Relaxed structures from a DFT study of a vacancy of S beside a vacancy of S across the layer in free-standing monolayer SnS (puckered)

They can include metastable forms and reference structures, such as a clean host or a free molecule. Learned potentials proposed many of the starting structures, and made any amorphous part.

A slab (S48Sn50, charge -2), relaxed in HSE06:
98
Lattice="19.8228 0 0 0 22.1929 0 0 0 19" pbc="T T F"
Sn 19.532 4.019 7.652
Sn 0.074 8.761 8.126
Sn 15.677 4.554 8.213
Sn 3.925 8.802 8.187
Sn 7.812 8.938 8.227
Sn 15.847 8.87 8.209
Sn 11.765 9.017 8.227
Sn 7.806 4.274 8.337
Sn 11.768 4.47 8.277
Sn 11.916 13.237 8.274
Sn 15.912 13.209 8.251
Sn -0.002 13.353 8.276
Sn 3.903 13.491 8.275
Sn 7.839 13.507 8.289
Sn 11.997 17.683 8.343
Sn 16.014 0.146 8.365
Sn 3.936 3.918 8.356
S 17.913 7.059 8.438
Sn 8.064 17.555 8.352
Sn 15.901 17.754 8.351
Sn 3.847 17.955 8.404
Sn 19.733 17.952 8.423
Sn 8.041 22.006 8.394
Sn 11.959 22.114 8.382
S 2.019 7.014 8.451
S 17.488 2.722 8.613
S 5.912 7.129 8.582
S 9.786 7.239 8.608
S 13.774 7.259 8.571
S 14.033 11.371 8.598
S 17.897 11.523 8.595
S 9.953 11.58 8.59
S 1.984 11.666 8.598
S 5.845 11.758 8.614
Sn 4.062 21.918 8.586
S 9.87 2.671 8.71
S 13.752 2.79 8.681
S 6.161 15.829 8.676
S 10.175 15.764 8.662
S 13.995 15.984 8.671
S 17.836 16.035 8.719
S 1.84 16.198 8.714
Sn 1.565 2.105 8.762
S 5.989 2.379 8.796
S 2.234 20.064 8.798
S 6.175 20.177 8.752
S 10.032 20.327 8.797
S 13.926 20.447 8.756
S 18.164 20.951 8.954
S 0.487 4.098 10.118
Sn 19.787 0.266 10.365
S 0.081 9.302 10.649
S 15.713 5.147 10.707
S 3.927 9.354 10.693
S 11.834 9.425 10.749
S 7.81 9.494 10.728
S 4.01 4.768 10.77
S 7.852 4.918 10.803
S 11.765 5.052 10.763
S 16.081 9.076 10.776
S 12.132 13.52 10.811
S 8.049 13.692 10.817
S 15.927 13.685 10.769
S 19.809 13.798 10.798
S 3.866 13.964 10.791
S 15.891 18.283 10.849
S 8.064 0.346 10.91
S 11.924 0.514 10.881
S 15.798 0.619 10.87
Sn 1.842 6.172 10.876
Sn 17.669 6.873 10.944
S 8.221 17.842 10.874
S 4.215 17.952 10.921
S 12.024 18.108 10.869
S 19.677 18.325 10.957
Sn 5.842 6.62 11.095
Sn 9.766 6.733 11.116
Sn 13.716 6.841 11.095
Sn 17.94 10.967 11.096
Sn 1.985 11.07 11.086
Sn 5.825 11.173 11.105
Sn 13.746 11.166 11.109
Sn 9.773 11.257 11.111
S 4.263 22.113 11.1
Sn 9.925 2.19 11.228
Sn 13.845 2.319 11.205
Sn 17.827 2.342 11.171
Sn 13.964 15.388 11.175
Sn 9.899 15.477 11.188
Sn 17.837 15.479 11.205
Sn 1.903 15.64 11.209
Sn 5.861 15.727 11.204
Sn 13.896 19.963 11.237
Sn 5.961 1.888 11.327
Sn 9.992 19.729 11.287
Sn 5.948 19.886 11.299
Sn 17.787 20.056 11.348
Sn 1.74 20.209 11.315

A slab (S48Sn50, charge -2), relaxed in HSE06:
98
Lattice="19.8228 0 0 0 22.1929 0 0 0 19" pbc="T T F"
Sn 0.002 17.736 7.848
Sn 7.905 17.68 7.901
Sn 11.848 17.759 7.917
Sn 15.85 17.854 7.94
Sn 3.975 13.252 7.956
Sn 7.954 13.301 7.975
Sn 11.945 13.332 7.981
Sn 15.856 13.308 7.962
Sn 19.813 13.277 7.96
Sn 3.948 17.77 7.961
Sn 3.96 0.007 8.053
Sn 15.809 -0.001 8.089
Sn 7.906 0.062 8.112
Sn 0.025 8.787 8.129
Sn 3.966 8.85 8.148
Sn 7.966 8.85 8.138
S 17.802 20.431 8.133
Sn 11.846 22.167 8.089
Sn 0.013 0.027 8.225
Sn 15.945 8.736 8.162
Sn 11.967 8.77 8.159
S 17.823 16.051 8.248
S 2.019 20.408 8.247
Sn 11.941 4.411 8.298
Sn 7.825 4.495 8.328
S 9.841 15.909 8.255
S 1.994 16.002 8.256
S 5.909 15.988 8.303
S 13.86 16.075 8.267
S 13.715 20.333 8.325
S 5.956 20.461 8.298
Sn 16.089 4.18 8.424
S 5.953 11.536 8.389
S 1.973 11.557 8.388
S 9.971 11.603 8.372
S 13.904 11.569 8.402
S 17.822 11.584 8.387
S 9.838 20.479 8.39
Sn 0.227 3.509 8.464
S 9.871 2.753 8.608
S 13.944 7.029 8.587
S 17.903 7.039 8.584
S 9.951 7.088 8.595
S 2.009 7.161 8.602
S 5.994 7.173 8.604
S 5.854 2.733 8.706
S 13.929 2.65 8.662
Sn 3.599 4.118 8.739
S 17.799 2.236 8.935
S 0.012 18.211 10.345
S 15.857 13.903 10.445
S 19.809 13.853 10.446
S 11.75 18.067 10.419
S 7.866 18.169 10.407
S 3.948 13.812 10.451
S 7.908 13.785 10.47
S 11.931 13.891 10.475
S 3.927 18.231 10.486
S 15.9 18.28 10.452
S 15.656 0.02 10.625
S 3.925 0.27 10.557
S 11.821 0.388 10.628
S 3.977 9.45 10.641
S 11.945 9.41 10.627
S 15.893 9.383 10.64
S 8.005 9.494 10.613
S 19.806 9.465 10.609
Sn 17.96 20.119 10.648
S 7.894 0.409 10.653
S 0.182 4.818 10.733
Sn 1.915 20.021 10.738
Sn 2.072 2.388 10.808
S 11.935 4.892 10.807
S 7.926 4.974 10.833
Sn 5.953 15.529 10.825
Sn 1.97 15.581 10.783
Sn 9.936 15.625 10.795
Sn 17.837 15.638 10.777
Sn 13.89 15.678 10.795
Sn 5.902 19.959 10.824
S 15.946 4.863 10.877
Sn 13.927 11.141 10.925
Sn 1.979 11.178 10.927
Sn 5.98 11.21 10.924
Sn 9.985 11.215 10.904
Sn 17.839 11.173 10.922
Sn 9.882 19.83 10.88
Sn 13.951 20.038 10.867
Sn 19.137 1.13 10.961
S 4.052 5.204 11.043
Sn 13.935 1.927 11.111
Sn 5.817 2.01 11.135
Sn 9.877 2.143 11.075
Sn 18.002 6.512 11.09
Sn 9.954 6.642 11.121
Sn 13.974 6.601 11.115
Sn 1.958 6.748 11.141
Sn 6.026 6.875 11.152

A slab (S48Sn50, charge -1, net moment 1 μB), relaxed in HSE06:
98
Lattice="19.8228 0 0 0 22.1929 0 0 0 19" pbc="T T F"
Sn 19.525 4.303 7.563
Sn 15.596 4.625 8.112
Sn 0.058 8.662 8.109
Sn 4.003 3.979 8.224
Sn 11.747 4.438 8.193
Sn 3.946 8.775 8.164
Sn 7.81 8.9 8.214
Sn 15.951 0.082 8.279
S 17.488 2.839 8.32
Sn 7.838 4.249 8.25
Sn 15.755 8.981 8.258
Sn 11.705 9.052 8.253
Sn 15.916 13.122 8.322
Sn 0.01 13.299 8.334
Sn 3.891 13.423 8.334
Sn 11.964 22.099 8.335
Sn 1.535 2.16 8.404
S 18.007 6.896 8.446
S 2.068 6.963 8.394
Sn 7.765 13.526 8.356
Sn 11.763 13.474 8.362
Sn 12.015 17.632 8.396
Sn 15.93 17.723 8.396
Sn 7.79 17.877 8.436
Sn 8.031 21.978 8.384
S 5.929 7.085 8.539
Sn 19.755 17.861 8.465
Sn 3.805 17.978 8.518
S 9.877 2.619 8.642
S 13.742 2.775 8.575
S 9.791 7.214 8.59
S 13.677 7.346 8.585
S 2.001 11.608 8.643
Sn 3.823 22.14 8.607
S 5.996 2.371 8.71
S 14.157 11.198 8.69
S 17.933 11.474 8.651
S 5.86 11.713 8.681
S 9.751 11.797 8.666
S 10.25 15.672 8.747
S 13.956 20.433 8.733
S 14.021 15.958 8.752
S 17.862 15.992 8.785
S 1.893 16.148 8.82
S 5.827 16.18 8.793
S 6.226 20.077 8.825
S 10.037 20.315 8.794
S 1.943 20.39 8.914
S 18.092 20.859 8.851
Sn 0.105 0.159 10.039
S 0.562 4.022 9.985
S 15.67 5.1 10.643
S 0.108 9.194 10.648
S 4.027 4.701 10.675
S 7.869 4.858 10.73
S 11.768 4.997 10.693
S 3.941 9.258 10.695
S 7.816 9.409 10.732
S 11.939 0.504 10.826
S 15.823 0.702 10.757
Sn 17.869 2.401 10.827
Sn 1.864 6.114 10.814
S 16.159 8.932 10.809
S 11.69 9.52 10.78
S 15.951 13.632 10.846
S 8.052 0.368 10.886
Sn 17.719 6.775 10.936
S 12.202 13.424 10.888
S 0.006 13.738 10.868
S 3.887 13.877 10.864
S 7.807 13.949 10.887
S 8.269 17.842 10.949
S 12.054 18.145 10.916
S 15.942 18.298 10.887
S 19.704 18.286 11.003
S 4.252 0.025 11.096
Sn 13.835 2.359 11.113
Sn 5.856 6.553 11.052
Sn 9.771 6.672 11.093
Sn 13.702 6.785 11.087
Sn 17.964 10.843 11.147
Sn 1.988 10.959 11.123
S 3.923 18.283 11.062
Sn 9.949 2.189 11.177
Sn 5.816 11.06 11.159
Sn 9.709 11.219 11.168
Sn 13.709 11.201 11.187
Sn 13.947 19.984 11.239
Sn 6.007 1.993 11.267
Sn 13.993 15.33 11.256
Sn 17.853 15.426 11.276
Sn 1.906 15.536 11.307
Sn 9.792 15.644 11.263
Sn 5.807 15.672 11.301
Sn 10.04 19.786 11.304
Sn 17.838 20.096 11.314
Sn 1.843 20.02 11.437
Sn 5.847 20.072 11.371

A slab (S48Sn50, charge -1, net moment 1 μB), relaxed in HSE06:
98
Lattice="19.8228 0 0 0 22.1929 0 0 0 19" pbc="T T F"
Sn 0.15 21.723 7.592
Sn 19.794 17.597 8.223
Sn 3.799 22.148 8.167
Sn 3.999 17.648 8.267
S 2.046 20.085 8.34
Sn 7.871 0.086 8.36
Sn 15.986 0.084 8.403
Sn 7.823 4.399 8.428
Sn 3.776 4.595 8.402
Sn 0.025 8.836 8.431
Sn 4.013 13.288 8.417
Sn 15.827 13.295 8.438
Sn 19.816 13.278 8.393
Sn 7.913 17.756 8.4
Sn 15.863 17.8 8.371
Sn 11.892 17.864 8.447
Sn 11.91 22.184 8.391
Sn 16.029 4.279 8.451
Sn 11.928 4.373 8.468
Sn 11.922 8.787 8.498
Sn 15.892 8.811 8.453
Sn 3.993 8.913 8.486
Sn 7.974 8.868 8.5
Sn 7.984 13.327 8.483
Sn 11.909 13.319 8.485
S 5.762 2.708 8.639
Sn 0.625 3.868 8.614
S 17.939 20.431 8.625
S 5.832 20.553 8.644
S 2.01 15.921 8.661
S 17.766 15.929 8.71
S 9.851 20.505 8.743
S 13.883 20.451 8.748
S 17.893 2.447 8.801
S 13.933 2.629 8.812
S 9.87 2.686 8.779
S 13.913 7.055 8.829
S 17.875 7.115 8.793
S 5.98 7.168 8.847
S 2.003 11.576 8.805
S 6.016 11.575 8.847
S 17.817 11.565 8.803
S 6.005 15.935 8.799
S 9.897 16.083 8.82
S 13.871 16.11 8.814
S 9.916 7.057 8.851
S 2.047 7.178 8.89
S 9.968 11.576 8.88
S 13.839 11.552 8.856
Sn 0.816 1.248 9.877
S 3.354 0.569 10.584
S 0 18.1 10.717
S 3.913 18.234 10.772
S 15.941 0.34 10.945
S 7.758 0.524 10.864
S 11.88 0.451 10.912
S 3.974 4.933 10.928
S 0.014 9.368 10.944
S 3.981 13.792 10.926
S 15.827 13.81 10.944
S 19.821 13.814 10.895
S 7.819 18.355 10.893
S 15.963 18.351 10.883
Sn 1.906 19.974 10.896
S 7.857 4.805 10.961
S 11.92 4.823 10.988
S 15.961 4.814 10.956
S 0.102 4.865 10.985
S 11.916 9.266 11.014
S 15.866 9.33 10.972
S 4.008 9.414 11.001
S 7.98 9.364 11.018
S 7.977 13.815 11
S 11.906 13.894 10.991
S 11.85 18.326 10.953
Sn 5.507 2.197 11.103
Sn 17.982 20.007 11.138
Sn 1.984 15.563 11.21
Sn 17.834 15.559 11.241
Sn 5.829 20.053 11.161
Sn 13.969 2.096 11.315
Sn 18.116 2.109 11.309
Sn 9.807 2.167 11.282
Sn 9.898 6.518 11.347
Sn 13.962 6.534 11.333
Sn 17.949 6.561 11.296
Sn 1.993 11.118 11.327
Sn 17.845 11.075 11.321
Sn 5.965 15.527 11.315
Sn 9.927 15.621 11.335
Sn 13.896 15.603 11.321
Sn 9.859 20.076 11.264
Sn 13.917 20.082 11.264
Sn 1.983 6.614 11.408
Sn 5.949 6.63 11.353
Sn 13.884 11.034 11.36
Sn 5.999 11.127 11.369
Sn 9.971 11.057 11.387

A slab (S48Sn50, charge -2), relaxed in HSE06:
98
Lattice="19.8228 0 0 0 22.1929 0 0 0 19" pbc="T T F"
Sn 3.818 21.889 7.713
Sn 3.716 4.191 8.051
Sn 7.845 4.445 8.051
Sn 3.885 8.904 8.138
Sn 7.843 8.972 8.137
Sn 3.86 17.861 8.127
Sn 7.868 21.952 8.098
Sn 11.919 0.018 8.217
Sn 11.824 4.486 8.189
Sn 15.881 8.769 8.233
Sn 19.793 8.835 8.231
Sn 11.847 8.96 8.192
Sn 11.956 13.163 8.191
Sn 19.763 13.369 8.223
Sn 3.876 13.453 8.158
Sn 7.888 13.489 8.16
Sn 8.016 17.636 8.199
Sn 11.94 17.732 8.25
S 5.862 2.708 8.319
Sn 15.832 4.533 8.295
Sn 15.867 13.261 8.257
Sn 15.87 17.783 8.288
Sn 19.691 17.918 8.255
Sn 15.963 0.188 8.353
S 5.868 7.183 8.442
S 2.24 19.939 8.424
S 9.838 2.726 8.471
Sn 0.048 4.292 8.519
S 9.805 7.242 8.501
S 10.083 11.395 8.504
S 5.86 11.756 8.486
S 6.258 15.699 8.509
S 1.799 16.155 8.537
S 6.117 20.064 8.503
Sn 1.885 1.726 8.621
S 13.803 2.789 8.632
S 13.895 7.101 8.584
S 1.948 7.154 8.588
S 13.965 11.448 8.607
S 17.842 11.564 8.62
S 1.926 11.655 8.551
S 10.088 15.912 8.622
S 13.95 16.04 8.619
S 9.973 20.409 8.567
S 13.944 20.562 8.641
S 17.896 7.032 8.655
S 17.779 16.028 8.667
S 17.774 2.778 8.767
S 18.092 20.91 8.859
Sn 19.742 0.238 10.207
S 3.691 0.56 10.167
S 3.882 4.817 10.53
S 7.79 0.441 10.556
S 7.822 4.911 10.566
S 3.947 9.447 10.633
S 7.819 9.477 10.644
S 4.258 17.781 10.648
S 11.808 0.54 10.715
S 11.757 5.011 10.693
S 11.931 9.232 10.716
S 15.909 9.268 10.747
S 0.018 9.362 10.739
S 8.164 13.538 10.683
S 12.03 13.663 10.714
S 19.787 13.829 10.737
S 3.857 13.939 10.665
S 8.079 18.068 10.749
Sn 5.693 2.128 10.809
S 15.803 4.968 10.805
S 15.865 13.745 10.776
S 11.949 18.267 10.756
S 15.857 18.332 10.785
S 19.759 18.344 10.781
S 15.76 0.624 10.868
Sn 5.817 6.58 10.925
Sn 9.728 2.2 10.972
S 0.031 4.927 10.962
Sn 9.767 6.711 11.002
Sn 5.888 11.236 10.998
Sn 9.843 11.183 11.02
Sn 5.88 15.657 11.025
Sn 6.004 19.715 10.992
Sn 1.853 20.257 10.953
Sn 13.76 2.329 11.146
Sn 2.034 6.614 11.102
Sn 13.782 6.734 11.105
Sn 13.861 10.955 11.122
Sn 1.973 11.146 11.057
Sn 17.844 11.052 11.127
Sn 9.987 15.35 11.109
Sn 13.9 15.466 11.121
Sn 1.911 15.686 11.053
Sn 9.931 19.934 11.082
Sn 13.866 20.062 11.135
Sn 17.817 6.643 11.194
Sn 17.813 15.509 11.155
Sn 17.817 2.218 11.287
Sn 17.832 20.004 11.259

A slab (S48Sn50, charge +2), relaxed in rev-vdW-DF2:
98
Lattice="20.2639 0 0 0 21.2164 0 0 0 19" pbc="T T F"
Sn 4.194 4.395 7.836
Sn 19.942 4.493 7.807
Sn 8.101 4.269 7.989
Sn 16.023 4.36 8.033
Sn 4.062 8.572 8.032
Sn 8.114 8.586 8.019
Sn 4.072 21.037 7.959
Sn 12.179 0.022 8.086
Sn 8.131 0.05 8.083
Sn 16.297 0.142 8.102
Sn 12.062 4.289 8.054
Sn 0.08 8.581 8.057
Sn 12.069 8.583 8.105
Sn 16.074 8.653 8.141
Sn 0.004 12.789 8.136
Sn 4.047 12.761 8.108
Sn 8.091 12.804 8.13
Sn 16.282 12.821 8.15
Sn 12.169 12.82 8.179
Sn 4.06 16.937 8.191
Sn 0.013 17.02 8.163
Sn 8.17 16.974 8.167
Sn 12.245 17.111 8.161
Sn 16.271 17.078 8.185
S 6.054 2.499 8.307
S 2.049 6.746 8.334
S 10.096 2.444 8.441
S 18.115 2.591 8.355
S 6.13 6.788 8.375
S 14.111 2.519 8.47
S 18.428 6.548 8.455
S 10.108 6.771 8.475
S 14.146 6.779 8.493
S 14.331 10.854 8.526
S 2.025 10.956 8.507
S 6.086 11.005 8.508
S 10.195 11.031 8.509
S 18.234 10.993 8.517
S 6.111 15.186 8.532
S 10.238 15.187 8.54
S 14.259 15.313 8.534
S 6.043 19.422 8.546
S 10.119 19.449 8.503
S 14.245 19.488 8.524
S 18.488 19.754 8.506
S 2.01 15.203 8.574
S 18.257 15.212 8.581
S 2.001 19.415 8.603
Sn 2.054 2.305 8.759
Sn 0.243 21.188 9.517
S 0.585 3.918 10.21
S 3.565 0.824 10.338
S 4.165 4.654 10.431
S 8.002 0.383 10.631
S 8.063 4.572 10.57
S 12.076 4.637 10.631
S 0.011 8.841 10.642
S 4.06 8.794 10.624
S 8.109 8.889 10.608
S 12.115 0.364 10.658
S 16.209 0.539 10.68
S 16.179 4.646 10.651
S 16.394 8.636 10.728
S 12.155 8.875 10.702
S 0.001 13.046 10.726
S 4.056 13.061 10.693
S 8.161 13.09 10.715
S 16.217 13.11 10.732
S 12.18 17.41 10.739
S 16.315 17.448 10.748
S 12.311 13.038 10.764
S 4.106 17.234 10.773
S 0.011 17.338 10.764
S 8.119 17.323 10.753
Sn 5.825 2.268 10.894
Sn 17.977 2.546 10.93
Sn 2.008 6.133 10.86
Sn 9.994 2.159 11.032
Sn 10.013 6.387 11.045
Sn 6.081 6.457 10.962
Sn 18.109 6.583 11.021
Sn 14.053 2.209 11.057
Sn 13.98 6.501 11.058
Sn 2.051 10.588 11.084
Sn 6.034 10.611 11.078
Sn 18.325 10.65 11.086
Sn 10.058 10.677 11.087
Sn 14.097 10.732 11.095
Sn 2.031 14.819 11.147
Sn 6.07 14.852 11.12
Sn 10.167 14.88 11.106
Sn 14.277 14.958 11.11
Sn 6.138 19.082 11.115
Sn 10.158 19.217 11.09
Sn 14.193 19.223 11.099
Sn 18.309 19.23 11.084
Sn 18.261 14.875 11.153
Sn 2.076 18.99 11.193

A slab (S48Sn50, charge +1, net moment 1 μB), relaxed in rev-vdW-DF2:
98
Lattice="20.2639 0 0 0 21.2164 0 0 0 19" pbc="T T F"
Sn 4.028 21.205 7.821
Sn 8.109 0.132 7.945
Sn 3.968 17.012 7.883
Sn 8.143 17.003 7.913
Sn 20.176 16.982 7.886
Sn 0.075 0.013 7.99
Sn 12.151 0.131 8
Sn 8.117 4.335 8.008
Sn 8.097 8.622 8.037
Sn 12.206 12.707 7.999
Sn 16.211 12.749 8.022
Sn 20.203 12.746 7.997
Sn 3.979 12.805 7.969
Sn 8.001 12.876 7.967
Sn 16.193 17.049 8.012
Sn 12.162 17.089 7.97
Sn 16.189 0.204 8.076
Sn 12.149 4.36 8.065
Sn 4.172 4.588 8.083
Sn 16.319 8.403 8.097
Sn 20.25 8.488 8.112
Sn 3.934 8.609 8.056
Sn 12.106 8.591 8.078
S 2.201 19.157 8.115
Sn 16.263 4.356 8.214
S 6.018 19.544 8.228
S 6.031 2.6 8.299
S 10.343 10.691 8.349
S 6.296 15.006 8.301
S 1.949 15.248 8.31
S 10.164 15.288 8.328
S 10.118 19.531 8.314
S 18.311 19.608 8.322
S 10.122 2.53 8.403
S 5.944 6.68 8.379
S 10.056 6.805 8.428
S 1.996 10.984 8.429
S 14.184 10.957 8.422
S 6.029 11.065 8.379
S 18.177 15.198 8.374
S 14.196 15.281 8.37
S 14.245 19.584 8.377
S 14.147 2.575 8.468
S 14.496 6.407 8.51
S 18.308 6.654 8.546
S 18.214 10.961 8.454
S 2.015 6.791 8.579
S 18.742 2.233 8.66
Sn 0.656 3.719 8.787
S 3.832 0.453 10.355
S 8.011 0.406 10.511
Sn 1.329 1.239 10.499
S 8.338 12.914 10.533
S 4.001 13.196 10.536
S 4.206 17.146 10.463
S 8.049 17.429 10.471
S 12.154 17.433 10.533
S 20.214 17.386 10.457
S 12.111 0.384 10.582
S 3.982 4.6 10.644
S 8.031 4.616 10.592
S 12.067 4.684 10.642
S 8.003 8.915 10.592
S 4.068 8.952 10.616
S 12.159 13.136 10.561
S 16.175 13.124 10.596
S 20.239 13.123 10.56
S 16.267 17.458 10.587
S 16.162 0.472 10.656
S 12.369 8.603 10.651
S 16.221 8.878 10.655
S 20.259 8.892 10.688
Sn 1.936 19.209 10.678
S 16.507 4.302 10.812
Sn 6.039 19.162 10.815
Sn 5.901 2.257 10.86
Sn 10.008 10.756 10.928
Sn 10.154 14.905 10.902
Sn 14.167 14.928 10.941
Sn 18.202 14.911 10.95
Sn 1.963 14.962 10.901
Sn 5.984 15.036 10.873
Sn 10.091 19.222 10.89
Sn 18.266 19.212 10.877
Sn 10.024 2.171 10.967
Sn 14.078 2.222 11.031
Sn 5.992 6.415 10.988
Sn 10.029 6.456 11.005
Sn 14.211 10.614 10.999
Sn 1.995 10.722 11.011
Sn 18.222 10.68 11.037
Sn 6.013 10.774 10.965
Sn 14.154 19.224 10.954
S 0.066 4.725 11.073
Sn 18.29 6.415 11.132
Sn 14.059 6.495 11.062
Sn 18.13 2.237 11.17
Sn 2.046 6.517 11.179

A slab (S48Sn50), relaxed in r2SCAN+rVV10:
98
Lattice="19.7938 0 0 0 21.7673 0 0 0 19" pbc="T T F"
Sn 0.135 21.396 7.564
Sn 3.826 21.743 8.044
Sn 3.982 17.309 8.14
Sn 19.764 17.255 8.134
Sn 7.907 0.079 8.208
Sn 11.936 0.028 8.276
Sn 15.961 0.026 8.306
Sn 7.993 4.37 8.348
Sn 3.981 13.023 8.309
Sn 7.926 13.042 8.342
Sn 15.793 13.047 8.349
Sn 19.773 13.013 8.314
Sn 7.902 17.425 8.256
Sn 15.84 17.416 8.279
Sn 11.874 17.485 8.299
S 2.028 19.738 8.286
Sn 11.983 4.322 8.387
Sn 16.007 4.337 8.445
Sn 4.067 4.68 8.404
Sn 7.955 8.659 8.394
Sn 11.94 8.655 8.411
Sn 15.862 8.676 8.416
Sn 19.752 8.714 8.419
Sn 3.88 8.759 8.416
Sn 11.838 13.006 8.363
S 5.844 20.141 8.543
S 5.871 2.753 8.604
Sn 0.343 4.033 8.643
S 2.007 15.582 8.617
S 17.95 20.013 8.622
S 9.88 20.102 8.641
S 9.936 2.607 8.741
S 5.988 15.614 8.706
S 17.751 15.57 8.679
S 9.885 15.75 8.729
S 13.837 15.722 8.742
S 13.932 20.057 8.682
S 13.967 2.6 8.785
S 17.983 2.552 8.836
S 5.806 6.83 8.763
S 9.911 6.928 8.816
S 9.869 11.222 8.776
S 1.992 11.299 8.788
S 5.98 11.3 8.78
S 13.795 11.299 8.815
S 17.775 11.323 8.811
S 13.902 6.908 8.85
S 1.954 7.042 8.903
S 17.818 6.97 8.873
Sn 0.918 1.361 9.813
S 3.447 0.602 10.477
S 0.021 17.722 10.644
S 7.787 0.484 10.723
S 3.918 17.873 10.658
S 11.912 0.41 10.81
S 15.987 0.376 10.837
S 0.011 13.513 10.826
S 3.988 13.497 10.827
S 15.932 17.928 10.805
S 7.825 17.991 10.761
S 11.864 17.971 10.81
Sn 1.924 19.608 10.848
S 3.868 4.724 10.931
S 7.889 4.721 10.897
S 11.899 4.723 10.922
S 7.865 9.037 10.906
S 11.869 9.087 10.939
S 3.985 9.186 10.937
S 15.805 9.181 10.94
S 19.777 9.197 10.948
S 7.952 13.522 10.864
S 11.821 13.535 10.877
S 15.779 13.517 10.872
S 15.904 4.723 10.975
Sn 5.598 2.166 11.082
S 19.791 4.831 11.106
Sn 17.947 19.582 11.137
Sn 5.842 19.693 11.077
Sn 5.953 15.246 11.237
Sn 1.992 15.273 11.179
Sn 17.808 15.254 11.224
Sn 9.865 19.706 11.18
Sn 13.908 19.686 11.221
Sn 9.852 2.107 11.252
Sn 14.006 2.078 11.296
Sn 18.199 2.082 11.35
Sn 5.898 6.442 11.33
Sn 9.91 6.442 11.344
Sn 9.874 10.792 11.306
Sn 1.975 10.931 11.331
Sn 5.952 10.895 11.315
Sn 13.828 10.882 11.348
Sn 9.881 15.306 11.258
Sn 13.818 15.266 11.264
Sn 13.907 6.434 11.376
Sn 1.941 6.543 11.436
Sn 17.825 6.537 11.412
Sn 17.784 10.918 11.351

A slab (S48Sn50), relaxed in rev-vdW-DF2:
98
Lattice="20.2639 0 0 0 21.2164 0 0 0 19" pbc="T T F"
Sn 0.139 20.947 7.58
Sn 3.975 0.061 8.051
Sn 4.056 16.927 8.132
Sn 20.234 16.881 8.136
Sn 8.124 0.113 8.222
Sn 8.081 17.016 8.228
S 2.057 19.226 8.228
Sn 12.215 0.057 8.293
Sn 8.158 4.298 8.337
Sn 4.056 12.725 8.282
Sn 12.126 12.75 8.319
Sn 20.233 12.729 8.299
Sn 8.088 12.768 8.314
Sn 16.171 12.774 8.334
Sn 16.226 17.041 8.277
Sn 12.152 17.085 8.291
Sn 16.314 0.084 8.377
Sn 12.269 4.265 8.381
Sn 8.141 8.511 8.367
Sn 12.215 8.483 8.387
Sn 16.217 8.509 8.384
Sn 20.216 8.537 8.425
Sn 3.987 8.562 8.392
Sn 0.22 4.153 8.521
Sn 16.413 4.232 8.503
Sn 4.102 4.483 8.459
S 5.981 19.574 8.484
S 6.005 2.569 8.561
S 2.038 15.139 8.563
S 18.176 15.116 8.62
S 6.095 15.165 8.636
S 10.07 15.252 8.624
S 14.234 19.446 8.619
S 10.115 19.51 8.593
S 18.406 19.498 8.613
S 10.161 2.484 8.673
S 5.961 6.618 8.694
S 10.123 6.689 8.726
S 2.02 10.943 8.722
S 6.079 10.921 8.695
S 10.112 10.921 8.683
S 14.101 10.966 8.735
S 18.195 10.969 8.739
S 14.202 15.282 8.669
S 14.283 2.474 8.751
S 14.225 6.667 8.774
S 18.208 6.757 8.837
S 18.465 2.389 8.889
S 1.98 6.769 8.855
Sn 1.158 1.49 9.758
S 3.585 0.56 10.539
S 0.015 17.218 10.69
S 3.974 17.396 10.693
S 8.017 0.397 10.78
S 4.068 13.088 10.839
S 12.102 17.372 10.834
S 7.989 17.451 10.782
Sn 1.974 19.203 10.815
S 16.232 0.227 10.933
S 12.18 0.327 10.864
S 8.054 4.527 10.919
S 8.08 8.806 10.915
S 12.126 8.805 10.949
S 16.148 8.911 10.948
S 0.007 13.102 10.855
S 8.101 13.103 10.875
S 16.148 13.115 10.896
S 12.106 13.173 10.877
S 16.35 17.43 10.851
S 4.011 4.593 11.015
S 12.163 4.561 10.95
S 4.052 8.86 10.958
S 20.234 8.904 10.989
Sn 5.869 2.168 11.101
S 16.26 4.559 11.051
S 20.198 4.722 11.083
Sn 6.002 19.224 11.053
Sn 10.113 2.12 11.229
Sn 2.029 14.931 11.157
Sn 6.088 14.889 11.205
Sn 14.145 14.945 11.231
Sn 18.239 14.915 11.201
Sn 10.121 14.997 11.2
Sn 18.372 19.128 11.156
Sn 10.126 19.193 11.17
Sn 14.307 19.29 11.212
Sn 14.323 2.068 11.307
Sn 10.142 6.342 11.295
Sn 14.226 6.333 11.346
Sn 6.062 6.367 11.299
Sn 10.119 10.613 11.259
Sn 2.011 10.699 11.302
Sn 6.077 10.673 11.27
Sn 14.14 10.668 11.307
Sn 18.192 10.698 11.315
Sn 19.032 2.226 11.42
Sn 2.053 6.458 11.417
Sn 18.189 6.467 11.418
